Relaxed structures from a DFT study of these cases:
- the reaction C6H6N* + H2 → aniline + H* at a full inhibitor layer of aniline (bound by aniline + OH* → C6H6N* + H2O; 3.9 per nm²) on amorphous Ta2O5 with 4.7 OH per nm²
- H2 adsorbed on a full inhibitor layer of aniline (bound by aniline + OH* → C6H6N* + H2O; 3.9 per nm²) on amorphous Ta2O5 with 4.7 OH per nm²

They can include metastable forms and reference structures, such as a clean host or a free molecule. Learned potentials proposed many of the starting structures, and made any amorphous part.

A slab (C30H37N5O61Ta24), relaxed in r2SCAN+rVV10 with the first 49 atoms held:
157
Lattice="11.1278 0 0 -0.443 11.4116 0 0 0 32.5" pbc="T T F"
H 3.724 9.519 6
H 2.882 7.387 6.176
O 2.842 9.295 6.318
O 2.924 6.495 6.567
H 0.595 9.244 6.573
H 1.854 0.684 7.546
O 0.745 9.534 7.479
H 6.773 5.905 7.679
O 9.882 7.999 7.74
O 7.698 6.181 7.752
O 4.599 10.291 7.785
O 2.536 0.328 8.125
O 4.84 5.154 8.054
Ta 2.679 9.712 8.248
Ta 3.183 6.081 8.387
O 7.596 0.341 8.471
O 9.711 10.951 8.577
H 5.228 4.593 8.747
O 1.61 5.16 8.701
O 10.525 2.332 8.774
O 10.202 5.142 8.752
Ta 9.133 6.652 8.841
O 3.209 7.957 8.753
Ta 5.841 0.005 9.033
O 1.934 2.64 8.963
Ta 10.502 9.309 9.037
O 4.866 1.625 9.154
Ta 9.224 1.087 9.33
Ta 0.371 3.85 9.551
O 7.918 2.576 9.663
O 1.227 9.525 9.707
Ta 3.028 1.444 9.814
O 8.508 8.423 9.819
O 3.427 10.754 9.916
O -0.254 7.551 10.129
O 3.652 5.793 10.381
O 8.093 5.995 10.474
O 5.946 4.169 10.618
O 5.814 10.594 10.649
Ta 7.89 4.029 10.814
O 9.86 3.814 10.904
O 9.649 0.663 11.041
O 5.704 8.032 10.97
O 10.435 9.963 11.014
O 1.763 1.004 11.234
O 3.557 2.826 11.165
O 1.224 3.877 11.188
Ta 7.494 7.897 11.373
O 2.809 8.551 11.393
Ta 4.325 4.607 11.554
Ta 0.822 8.419 11.563
Ta 4.367 9.52 11.555
Ta -0.267 11.358 12.283
O 1.361 6.812 12.498
O 7.622 9.366 12.549
O 3.806 11.19 12.51
O -0.065 1.987 12.58
O 8.012 3.485 12.573
Ta 1.932 2.696 12.698
O 1.01 9.978 12.729
O 10.287 8.067 12.757
Ta 10.082 3.614 12.935
O 2.911 4.637 12.936
O 5.393 5.464 12.921
O 9.964 5.451 12.954
O 7.73 6.809 13.004
O 4.839 8.92 13.258
O 3.546 2.328 13.681
O 9.601 10.943 13.66
O 1.64 0.864 13.774
H 7.968 1.313 13.76
O 0.77 3.927 13.787
Ta 3.514 0.395 14.069
O 7.517 0.523 14.081
Ta 1.842 5.856 14.113
Ta 9.708 6.984 14.111
Ta 6.544 5.912 14.335
Ta 8.018 10.09 14.31
O 9.373 3.138 14.69
O 2.943 7.349 14.68
O 0.199 6.509 14.984
O 8.733 8.466 14.975
O 3.081 10.129 15.034
O 8.393 5.681 15.145
Ta 4.252 8.624 15.095
H 3.336 4.01 15.234
O 4.929 0.899 15.314
H 10.629 1.017 15.265
O 6.38 4.283 15.33
O 5.721 7.221 15.278
O 6.163 9.978 15.27
N 2.748 4.756 15.603
Ta 8.144 3.775 15.921
Ta 6.577 0.398 16.063
C 10.63 1.019 16.342
O 7.436 2.056 16.38
N 8.258 10.897 16.369
H 1.133 2.401 16.459
H 1.642 9.125 16.587
C 9.705 0.239 17.037
C 0.433 1.794 17.026
C 2.819 4.782 16.98
H 8.017 10.109 16.97
H 4.325 3.246 17.096
N 4.212 8.601 17.139
H 1.324 6.313 17.218
N 8.998 4.312 17.613
H 5.063 8.281 17.593
C 1.88 9.096 17.643
C 3.693 3.92 17.67
C 2 5.64 17.733
H 9.98 4.13 17.811
N 5.954 0.126 17.934
H 4.802 10.801 17.966
C 3.195 8.828 18.06
H -0.121 9.54 18.214
H 6.465 4.557 18.269
C 8.44 5.428 18.255
C 9.753 0.242 18.437
C 0.471 1.8 18.417
H 10.277 6.54 18.428
C 7.057 5.447 18.467
C 9.205 6.549 18.596
C 0.877 9.314 18.571
H 7.757 1.96 18.715
H 1.205 2.402 18.941
C 6.439 6.581 18.976
H 8.583 11.068 18.992
C 10.689 1.012 19.116
C 3.746 3.926 19.055
C 2.06 5.637 19.118
H 5.367 6.556 19.141
C 8.581 7.671 19.12
C 5.983 0.818 19.152
C 7.198 7.701 19.301
C 6.977 1.763 19.436
H 9.182 8.532 19.389
C 3.447 8.774 19.44
H 4.426 3.254 19.565
H 1.43 6.321 19.676
H 6.731 8.586 19.718
C 2.932 4.784 19.791
H 4.453 8.568 19.789
C 1.138 9.26 19.938
H 3.755 11.287 19.893
C 4.989 0.582 20.112
H 10.7 0.999 20.2
C 2.432 8.981 20.363
C 6.972 2.442 20.646
H 0.348 9.437 20.659
H 7.749 3.173 20.84
H 2.979 4.787 20.874
C 5.001 1.259 21.322
H 2.661 8.931 21.421
C 5.992 2.193 21.602
H 4.218 1.061 22.045
H 5.998 2.725 22.545

A slab (C30H39N5O61Ta24), relaxed in r2SCAN+rVV10 with the first 49 atoms held:
159
Lattice="11.1278 0 0 -0.443 11.4116 0 0 0 32.5" pbc="T T F"
H 3.724 9.519 6
H 2.882 7.387 6.176
O 2.842 9.295 6.318
O 2.924 6.495 6.567
H 0.595 9.244 6.573
H 1.854 0.684 7.546
O 0.745 9.534 7.479
H 6.773 5.905 7.679
O 9.882 7.999 7.74
O 7.698 6.181 7.752
O 4.599 10.291 7.785
O 2.536 0.328 8.125
O 4.84 5.154 8.054
Ta 2.679 9.712 8.248
Ta 3.183 6.081 8.387
O 7.596 0.341 8.471
O 9.711 10.951 8.577
H 5.228 4.593 8.747
O 1.61 5.16 8.701
O 10.525 2.332 8.774
O 10.202 5.142 8.752
Ta 9.133 6.652 8.841
O 3.209 7.957 8.753
Ta 5.841 0.005 9.033
O 1.934 2.64 8.963
Ta 10.502 9.309 9.037
O 4.866 1.625 9.154
Ta 9.224 1.087 9.33
Ta 0.371 3.85 9.551
O 7.918 2.576 9.663
O 1.227 9.525 9.707
Ta 3.028 1.444 9.814
O 8.508 8.423 9.819
O 3.427 10.754 9.916
O -0.254 7.551 10.129
O 3.652 5.793 10.381
O 8.093 5.995 10.474
O 5.946 4.169 10.618
O 5.814 10.594 10.649
Ta 7.89 4.029 10.814
O 9.86 3.814 10.904
O 9.649 0.663 11.041
O 5.704 8.032 10.97
O 10.435 9.963 11.014
O 1.763 1.004 11.234
O 3.557 2.826 11.165
O 1.224 3.877 11.188
Ta 7.494 7.897 11.373
O 2.809 8.551 11.393
Ta 4.323 4.606 11.554
Ta 0.823 8.421 11.563
Ta 4.368 9.517 11.559
Ta -0.267 11.36 12.282
O 1.362 6.811 12.495
O 7.625 9.367 12.54
O 3.799 11.18 12.519
O -0.066 1.989 12.577
O 8.012 3.484 12.575
Ta 1.93 2.694 12.696
O 1.012 9.979 12.728
O 10.289 8.069 12.757
Ta 10.084 3.617 12.936
O 2.914 4.634 12.94
O 5.395 5.457 12.922
O 9.959 5.454 12.953
O 7.731 6.809 13.003
O 4.83 8.913 13.266
H 7.933 1.311 13.705
O 3.541 2.32 13.68
O 9.602 10.95 13.657
O 1.633 0.864 13.777
O 0.771 3.93 13.784
O 7.501 0.52 14.048
Ta 3.505 0.391 14.075
Ta 1.84 5.858 14.113
Ta 9.707 6.989 14.109
Ta 6.545 5.914 14.333
Ta 8.015 10.1 14.303
O 9.388 3.157 14.697
O 2.937 7.35 14.687
O 0.197 6.51 14.978
O 8.729 8.471 14.968
Ta 4.241 8.628 15.102
O 3.075 10.13 15.075
H 10.636 1.046 15.241
O 8.392 5.692 15.16
O 4.923 0.904 15.301
H 3.305 4 15.257
O 5.725 7.225 15.265
O 6.172 9.981 15.259
O 6.377 4.295 15.354
N 2.73 4.761 15.614
Ta 8.143 3.782 15.917
Ta 6.575 0.403 16.05
C 10.634 1.053 16.318
N 8.267 10.924 16.346
O 7.42 2.06 16.353
H 1.125 2.45 16.436
H 1.753 9.342 16.928
C 9.712 0.269 17.012
C 0.428 1.838 17.002
C 2.79 4.802 16.991
H 8.024 10.146 16.957
H 4.229 3.203 17.135
N 4.309 8.548 17.145
H 1.363 6.405 17.208
H 7.792 8.071 17.347
H 5.178 8.16 17.502
C 3.62 3.908 17.696
N 8.955 4.214 17.652
C 2.006 5.704 17.729
H 9.922 3.933 17.819
N 5.944 0.11 17.907
C 2.1 9.212 17.945
H 4.825 10.753 17.93
H 6.365 4.632 18.071
H 7.726 8.145 18.088
C 3.423 8.801 18.185
C 9.759 0.271 18.412
C 0.459 1.852 18.394
C 8.415 5.034 18.645
C 7.027 5.191 18.728
H 7.718 1.929 18.774
H 0.221 9.759 18.794
H 1.185 2.463 18.919
C 1.234 9.438 19.004
H 8.599 11.085 18.967
C 5.924 0.793 19.131
C 10.683 1.054 19.092
C 3.657 3.919 19.081
C 2.057 5.71 19.115
C 6.914 1.724 19.467
H 10.314 5.584 19.488
C 3.835 8.637 19.518
H 4.306 3.224 19.601
C 9.238 5.707 19.553
C 6.473 6.016 19.694
H 1.468 6.439 19.659
H 4.861 8.343 19.716
C 2.875 4.817 19.803
H 5.394 6.094 19.756
H 3.649 11.279 19.775
C 4.886 0.554 20.042
H 10.691 1.043 20.176
C 1.65 9.259 20.322
C 8.673 6.53 20.517
C 7.293 6.694 20.591
C 2.957 8.853 20.568
C 6.875 2.372 20.694
H 7.649 3.093 20.933
H 2.913 4.828 20.886
H 0.965 9.439 21.142
H 9.32 7.045 21.218
C 4.863 1.199 21.269
H 6.86 7.332 21.353
C 5.86 2.109 21.608
H 3.305 8.718 21.586
H 4.05 0.997 21.957
H 5.841 2.614 22.566

A slab (C30H39N5O61Ta24), relaxed in r2SCAN+rVV10 with the first 49 atoms held:
159
Lattice="11.1278 0 0 -0.443 11.4116 0 0 0 32.5" pbc="T T F"
H 3.724 9.519 6
H 2.882 7.387 6.176
O 2.842 9.295 6.318
O 2.924 6.495 6.567
H 0.595 9.244 6.573
H 1.854 0.684 7.546
O 0.745 9.534 7.479
H 6.773 5.905 7.679
O 9.882 7.999 7.74
O 7.698 6.181 7.752
O 4.599 10.291 7.785
O 2.536 0.328 8.125
O 4.84 5.154 8.054
Ta 2.679 9.712 8.248
Ta 3.183 6.081 8.387
O 7.596 0.341 8.471
O 9.711 10.951 8.577
H 5.228 4.593 8.747
O 1.61 5.16 8.701
O 10.525 2.332 8.774
O 10.202 5.142 8.752
Ta 9.133 6.652 8.841
O 3.209 7.957 8.753
Ta 5.841 0.005 9.033
O 1.934 2.64 8.963
Ta 10.502 9.309 9.037
O 4.866 1.625 9.154
Ta 9.224 1.087 9.33
Ta 0.371 3.85 9.551
O 7.918 2.576 9.663
O 1.227 9.525 9.707
Ta 3.028 1.444 9.814
O 8.508 8.423 9.819
O 3.427 10.754 9.916
O -0.254 7.551 10.129
O 3.652 5.793 10.381
O 8.093 5.995 10.474
O 5.946 4.169 10.618
O 5.814 10.594 10.649
Ta 7.89 4.029 10.814
O 9.86 3.814 10.904
O 9.649 0.663 11.041
O 5.704 8.032 10.97
O 10.435 9.963 11.014
O 1.763 1.004 11.234
O 3.557 2.826 11.165
O 1.224 3.877 11.188
Ta 7.494 7.897 11.373
O 2.809 8.551 11.393
Ta 4.325 4.608 11.553
Ta 0.823 8.417 11.562
Ta 4.37 9.517 11.561
Ta -0.264 11.359 12.277
O 1.351 6.802 12.485
O 7.635 9.366 12.537
O 3.808 11.178 12.53
O -0.065 1.988 12.579
O 8.008 3.473 12.572
Ta 1.931 2.696 12.696
O 1.008 9.976 12.73
O 10.284 8.065 12.757
Ta 10.077 3.609 12.945
O 2.917 4.629 12.945
O 5.386 5.476 12.917
O 9.949 5.447 12.958
O 7.723 6.808 13.005
O 4.84 8.901 13.259
H 7.885 1.298 13.692
O 3.548 2.317 13.675
O 9.601 10.954 13.651
O 1.635 0.86 13.778
O 0.771 3.927 13.784
O 7.465 0.501 14.038
Ta 3.502 0.392 14.081
Ta 1.84 5.857 14.106
Ta 9.702 6.984 14.108
Ta 6.537 5.922 14.332
Ta 8.027 10.1 14.306
O 2.95 7.335 14.648
O 9.381 3.165 14.704
O 0.195 6.517 14.971
O 8.718 8.463 14.968
O 3.087 10.114 15.047
Ta 4.249 8.617 15.099
H 10.691 1.045 15.218
O 8.372 5.687 15.161
H 3.254 3.986 15.312
O 6.355 4.278 15.316
O 5.718 7.212 15.302
O 6.164 9.967 15.261
O 4.88 0.903 15.364
N 2.698 4.772 15.643
Ta 8.104 3.773 15.91
Ta 6.558 0.382 16.036
C 10.632 1.11 16.292
O 7.395 2.045 16.337
N 8.303 10.935 16.311
H 1.071 2.564 16.413
H 1.651 9.296 16.709
H 8.062 10.177 16.947
C 9.695 0.341 16.981
C 0.364 1.963 16.977
C 2.724 4.837 17.02
N 4.188 8.532 17.141
H 4.033 3.14 17.246
H 1.409 6.54 17.161
H 7.758 8.14 17.364
H 4.98 8.059 17.57
N 8.794 4.254 17.685
C 1.983 5.808 17.716
C 1.955 9.313 17.747
C 3.465 3.904 17.773
H 9.723 3.922 17.949
H 6.193 4.827 17.851
N 5.684 11.34 17.921
H 5.285 10.403 18.002
H 7.74 8.273 18.099
C 3.256 8.924 18.102
C 9.671 0.421 18.38
C 0.316 2.06 18.364
H 0.056 10.014 18.419
H 6.24 2.507 18.561
C 8.203 5.106 18.619
C 6.821 5.335 18.58
C 1.051 9.706 18.72
H 0.995 2.723 18.889
H 8.517 11.233 18.937
C 10.53 1.272 19.06
C 1.985 5.84 19.101
C 6.432 0.462 19.179
C 3.448 3.936 19.159
C 6.489 1.844 19.379
C 6.22 6.173 19.506
H 5.142 6.296 19.478
C 3.594 8.918 19.462
H 10.041 5.571 19.63
C 8.969 5.74 19.602
H 1.426 6.62 19.608
H 4.016 3.198 19.714
C 2.708 4.903 19.837
H 4.585 8.587 19.754
H 10.479 1.32 20.142
C 1.405 9.718 20.066
H 6.271 9.954 20.104
C 6.289 11.028 20.255
C 2.684 9.314 20.43
C 8.36 6.582 20.521
C 6.986 6.803 20.482
C 6.857 2.363 20.611
H 6.897 3.44 20.74
H 0.692 10.039 20.817
H 2.704 4.93 20.92
H 6.515 7.443 21.22
H 8.967 7.065 21.278
C 7.093 0.142 21.487
H 2.98 9.309 21.473
C 7.163 1.518 21.673
H 6.887 10.881 22.303
H 7.449 1.927 22.634

A slab (C30H37N5O61Ta24), relaxed in r2SCAN+rVV10 with the first 49 atoms held:
157
Lattice="11.1278 0 0 -0.443 11.4116 0 0 0 32.5" pbc="T T F"
H 3.724 9.519 6
H 2.882 7.387 6.176
O 2.842 9.295 6.318
O 2.924 6.495 6.567
H 0.595 9.244 6.573
H 1.854 0.684 7.546
O 0.745 9.534 7.479
H 6.773 5.905 7.679
O 9.882 7.999 7.74
O 7.698 6.181 7.752
O 4.599 10.291 7.785
O 2.536 0.328 8.125
O 4.84 5.154 8.054
Ta 2.679 9.712 8.248
Ta 3.183 6.081 8.387
O 7.596 0.341 8.471
O 9.711 10.951 8.577
H 5.228 4.593 8.747
O 1.61 5.16 8.701
O 10.525 2.332 8.774
O 10.202 5.142 8.752
Ta 9.133 6.652 8.841
O 3.209 7.957 8.753
Ta 5.841 0.005 9.033
O 1.934 2.64 8.963
Ta 10.502 9.309 9.037
O 4.866 1.625 9.154
Ta 9.224 1.087 9.33
Ta 0.371 3.85 9.551
O 7.918 2.576 9.663
O 1.227 9.525 9.707
Ta 3.028 1.444 9.814
O 8.508 8.423 9.819
O 3.427 10.754 9.916
O -0.254 7.551 10.129
O 3.652 5.793 10.381
O 8.093 5.995 10.474
O 5.946 4.169 10.618
O 5.814 10.594 10.649
Ta 7.89 4.029 10.814
O 9.86 3.814 10.904
O 9.649 0.663 11.041
O 5.704 8.032 10.97
O 10.435 9.963 11.014
O 1.763 1.004 11.234
O 3.557 2.826 11.165
O 1.224 3.877 11.188
Ta 7.494 7.897 11.373
O 2.809 8.551 11.393
Ta 4.325 4.607 11.554
Ta 0.822 8.419 11.564
Ta 4.367 9.519 11.556
Ta -0.268 11.358 12.284
O 1.364 6.813 12.501
O 7.623 9.366 12.548
O 3.807 11.188 12.511
O -0.064 1.987 12.579
O 8.012 3.487 12.573
Ta 1.933 2.693 12.697
O 1.011 9.978 12.728
O 10.289 8.067 12.759
Ta 10.084 3.615 12.934
O 2.911 4.635 12.935
O 5.393 5.464 12.92
O 9.966 5.452 12.954
O 7.73 6.809 13.002
O 4.837 8.918 13.261
O 3.546 2.327 13.682
O 9.602 10.944 13.661
O 1.639 0.863 13.774
H 7.974 1.314 13.764
O 0.771 3.927 13.787
Ta 3.513 0.393 14.07
O 7.52 0.525 14.082
Ta 1.84 5.852 14.114
Ta 9.709 6.984 14.112
Ta 6.545 5.913 14.334
Ta 8.018 10.089 14.311
O 9.375 3.139 14.688
O 2.939 7.346 14.69
O 0.198 6.507 14.985
O 8.734 8.466 14.976
O 3.076 10.127 15.036
O 8.394 5.682 15.145
Ta 4.247 8.622 15.095
H 3.327 3.999 15.233
O 4.93 0.894 15.315
H 10.622 1.027 15.261
O 6.38 4.285 15.332
O 5.719 7.221 15.275
O 6.169 9.98 15.268
N 2.751 4.753 15.601
Ta 8.145 3.776 15.919
Ta 6.58 0.399 16.064
C 10.63 1.026 16.338
O 7.439 2.057 16.375
H 1.126 2.416 16.45
N 8.262 10.898 16.371
H 1.657 9.138 16.635
C 9.712 0.239 17.035
C 0.433 1.803 17.019
C 2.841 4.798 16.977
H 8.024 10.11 16.972
H 4.331 3.247 17.095
N 4.237 8.614 17.139
H 1.367 6.35 17.212
N 9.004 4.305 17.611
H 5.099 8.305 17.581
C 3.714 3.936 17.667
C 2.042 5.677 17.728
C 1.916 9.119 17.685
H 9.98 4.097 17.812
N 5.959 0.145 17.938
H 4.795 10.832 17.978
C 3.24 8.854 18.078
H 6.467 4.6 18.235
C 8.464 5.418 18.272
H -0.072 9.568 18.295
C 9.77 0.236 18.435
C 0.479 1.805 18.41
C 7.08 5.468 18.465
H 10.328 6.473 18.506
C 0.933 9.346 18.633
H 7.794 1.954 18.706
C 9.254 6.507 18.657
H 1.212 2.41 18.932
C 6.485 6.602 18.999
H 8.608 11.053 18.992
C 10.705 1.008 19.111
C 3.787 3.963 19.05
C 2.123 5.694 19.112
C 6.001 0.845 19.152
H 5.41 6.6 19.152
C 8.652 7.629 19.206
C 7.011 1.775 19.428
C 7.268 7.692 19.367
H 9.271 8.466 19.51
C 3.522 8.816 19.453
H 4.468 3.292 19.561
H 1.511 6.396 19.668
C 2.994 4.842 19.785
H 4.536 8.618 19.781
H 6.817 8.576 19.805
H 3.756 11.351 19.899
C 1.224 9.305 19.995
C 5.004 0.633 20.113
H 10.724 0.991 20.195
C 2.526 9.032 20.395
C 7.02 2.461 20.635
H 0.449 9.488 20.73
H 7.81 3.18 20.822
H 3.058 4.861 20.867
C 5.029 1.316 21.32
H 2.778 8.994 21.449
C 6.037 2.235 21.593
H 4.243 1.137 22.045
H 6.053 2.771 22.533

A slab (C24H32N4O61Ta24), relaxed in r2SCAN+rVV10 with the first 49 atoms held:
145
Lattice="11.1278 0 0 -0.443 11.4116 0 0 0 32.5" pbc="T T F"
H 3.724 9.519 6
H 2.882 7.387 6.176
O 2.842 9.295 6.318
O 2.924 6.495 6.567
H 0.595 9.244 6.573
H 1.854 0.684 7.546
O 0.745 9.534 7.479
H 6.773 5.905 7.679
O 9.882 7.999 7.74
O 7.698 6.181 7.752
O 4.599 10.291 7.785
O 2.536 0.328 8.125
O 4.84 5.154 8.054
Ta 2.679 9.712 8.248
Ta 3.183 6.081 8.387
O 7.596 0.341 8.471
O 9.711 10.951 8.577
H 5.228 4.593 8.747
O 1.61 5.16 8.701
O 10.525 2.332 8.774
O 10.202 5.142 8.752
Ta 9.133 6.652 8.841
O 3.209 7.957 8.753
Ta 5.841 0.005 9.033
O 1.934 2.64 8.963
Ta 10.502 9.309 9.037
O 4.866 1.625 9.154
Ta 9.224 1.087 9.33
Ta 0.371 3.85 9.551
O 7.918 2.576 9.663
O 1.227 9.525 9.707
Ta 3.028 1.444 9.814
O 8.508 8.423 9.819
O 3.427 10.754 9.916
O -0.254 7.551 10.129
O 3.652 5.793 10.381
O 8.093 5.995 10.474
O 5.946 4.169 10.618
O 5.814 10.594 10.649
Ta 7.89 4.029 10.814
O 9.86 3.814 10.904
O 9.649 0.663 11.041
O 5.704 8.032 10.97
O 10.435 9.963 11.014
O 1.763 1.004 11.234
O 3.557 2.826 11.165
O 1.224 3.877 11.188
Ta 7.494 7.897 11.373
O 2.809 8.551 11.393
Ta 4.366 9.517 11.549
Ta 4.327 4.61 11.554
Ta 0.818 8.427 11.565
Ta -0.289 11.363 12.298
O 1.358 6.824 12.512
O 7.615 9.41 12.481
O 3.812 11.183 12.525
O -0.05 1.999 12.57
O 8.022 3.488 12.581
Ta 1.944 2.69 12.692
O 10.264 8.066 12.749
O 0.995 9.977 12.734
Ta 10.092 3.619 12.944
O 2.923 4.627 12.945
O 5.401 5.468 12.914
O 9.967 5.459 12.964
O 7.716 6.843 13.021
O 4.822 8.886 13.245
H 7.906 1.308 13.656
O 3.56 2.308 13.692
O 9.587 10.987 13.674
O 1.637 0.855 13.776
O 0.789 3.933 13.785
O 7.422 0.528 13.951
Ta 3.492 0.378 14.075
Ta 1.835 5.843 14.113
Ta 9.707 6.992 14.12
Ta 6.537 5.911 14.343
Ta 7.99 10.07 14.256
O 9.435 3.162 14.715
O 2.936 7.322 14.709
O 0.189 6.524 14.985
O 8.758 8.528 14.989
O 3.042 10.093 14.985
O 8.386 5.697 15.134
Ta 4.243 8.609 15.079
O 6.173 9.948 15.149
H 3.178 3.942 15.332
O 6.384 4.274 15.328
O 5.696 7.2 15.298
O 4.878 0.838 15.437
N 2.696 4.78 15.652
Ta 6.615 0.383 15.926
Ta 8.149 3.772 15.914
H 8.092 11.067 15.915
O 7.536 2.022 16.292
H 1.657 9.257 16.699
C 2.873 4.944 17.01
N 4.265 8.769 17.11
H 4.192 3.253 17.214
H 1.596 6.671 17.16
H 5.155 8.539 17.543
N 8.973 4.358 17.603
C 3.685 4.057 17.742
C 2.227 5.979 17.706
C 1.993 9.422 17.714
H 9.109 0.301 17.84
H 9.941 4.145 17.823
N 6.02 11.408 17.873
C 3.341 9.199 18.05
H 6.444 4.796 18.213
C 8.478 5.514 18.233
H 5.1 11.076 18.164
C 7.101 5.633 18.433
H 10.392 6.482 18.429
H 0.053 9.999 18.387
C 9.322 6.573 18.587
C 1.085 9.833 18.678
C 8.668 0.393 18.826
C 7.285 0.232 18.977
C 6.567 6.805 18.954
C 3.835 4.202 19.113
C 2.39 6.12 19.075
H 5.495 6.859 19.119
C 8.78 7.734 19.117
C 7.403 7.862 19.294
H 9.436 8.551 19.394
C 3.723 9.391 19.389
H 1.889 6.935 19.586
H 4.463 3.504 19.656
H 7.005 8.778 19.716
H 4.752 9.197 19.676
H 10.537 0.776 19.788
C 3.193 5.235 19.792
C 9.469 0.649 19.929
C 1.476 10.022 20.001
C 6.735 0.322 20.263
C 2.803 9.793 20.347
H 5.663 0.21 20.389
H 0.756 10.333 20.749
H 3.315 5.349 20.862
C 8.918 0.737 21.203
C 7.547 0.569 21.36
H 3.128 9.921 21.374
H 9.548 0.933 22.061
H 7.101 0.638 22.346
